Relaxed structures from a DFT study of the aqueous cleavage of the Si-O bond of Si(OH)3-OH by HF2⁻; 3 further explicit waters

They can include metastable forms and fragments. Learned potentials proposed many of the starting structures.

The reactants' complex (2 F, 11 H, 7 O and 1 Si atoms, charge -1, singlet), relaxed in B3LYP-D4 in a continuum of water:
21
pbc="F F F"
O -0.645 0.654 -1.86
Si 0.701 1.298 -1.186
O 2.048 0.425 -1.476
O 1.01 2.733 -1.913
O 0.496 1.455 0.435
F -1.681 -1.542 1.24
F -1.175 -1.809 -0.974
O -1.988 1.148 1.38
O 1.581 -2.098 -0.567
O 0.97 -0.965 1.921
H -0.907 -0.252 -1.567
H 1.993 -0.527 -1.197
H 0.396 3.468 -1.769
H -0.435 1.437 0.792
H -1.972 0.164 1.407
H -2.098 1.426 2.302
H -1.448 -1.691 0.141
H 0.646 -2.183 -0.843
H 1.502 -1.828 0.378
H 0.972 -0.075 1.512
H 0.032 -1.237 1.843

The products' complex (2 F, 11 H, 7 O and 1 Si atoms, charge -1, singlet), relaxed in B3LYP-D4 in a continuum of water:
21
pbc="F F F"
O 0.515 -0.601 2.29
Si 1.352 -0.994 0.958
O 0.732 -2.196 0.073
O 1.662 0.338 0.067
O -1.594 0.905 1.709
F 2.745 -1.564 1.543
F -0.758 -1.532 -1.835
O -2.631 -0.272 -0.546
O 1.068 0.172 -2.501
O 0.252 2.682 0.603
H -0.319 -0.064 2.141
H 0.11 -1.971 -0.699
H 1.541 0.286 -0.93
H -1.995 0.479 0.91
H 0.845 1.915 0.439
H -1.931 -0.773 -1.052
H -3.316 -0.926 -0.345
H 0.335 -0.496 -2.368
H 1.726 -0.273 -3.056
H -1.062 1.653 1.35
H 0.722 3.231 1.248

An intermediate (2 F, 11 H, 7 O and 1 Si atoms, charge -1, singlet), relaxed in B3LYP-D4 in a continuum of water:
21
pbc="F F F"
O 0.901 -0.183 -1.735
Si 1.09 0.933 -0.479
O 1.239 2.575 -0.78
O 1.169 0.344 1.105
O -0.644 1.154 -0.368
F 2.832 0.752 -0.611
F -1.612 2.893 0.953
O -0.648 -1.177 2.449
O -2.231 -1.054 0.169
O -0.764 -2.361 -1.781
H 1.749 -0.518 -2.063
H 2.159 2.855 -0.888
H 2.065 0.098 1.376
H -1.196 0.349 -0.218
H -0.139 -1.594 -1.781
H -1.014 -0.649 3.175
H 0.013 -0.586 2.008
H -1.787 -1.652 -0.474
H -1.177 2.14 0.381
H -0.239 -3.111 -1.463
H -1.767 -1.206 1.025

An intermediate (2 F, 11 H, 7 O and 1 Si atoms, charge -1, singlet), relaxed in B3LYP-D4 in a continuum of water:
21
pbc="F F F"
O 0.784 -0.274 -2.611
Si 1.203 0.676 -1.301
O 1.13 2.344 -1.356
O 1.556 -0.077 0.161
O -0.557 0.704 -0.857
F 2.871 0.673 -1.753
F -1.264 1.883 1.095
O -0.106 -1.765 1.594
O -1.749 -1.672 -0.564
O -1.454 0.181 3.039
H 1.543 -0.55 -3.144
H 1.982 2.759 -1.554
H 2.498 -0.266 0.283
H -1.016 -0.183 -0.837
H -2.394 -0.023 3.154
H -0.597 -1.138 2.178
H 0.537 -1.188 1.12
H -1.488 -2.332 -1.224
H -0.864 1.249 0.027
H -1.422 0.864 2.309
H -1.194 -1.867 0.238
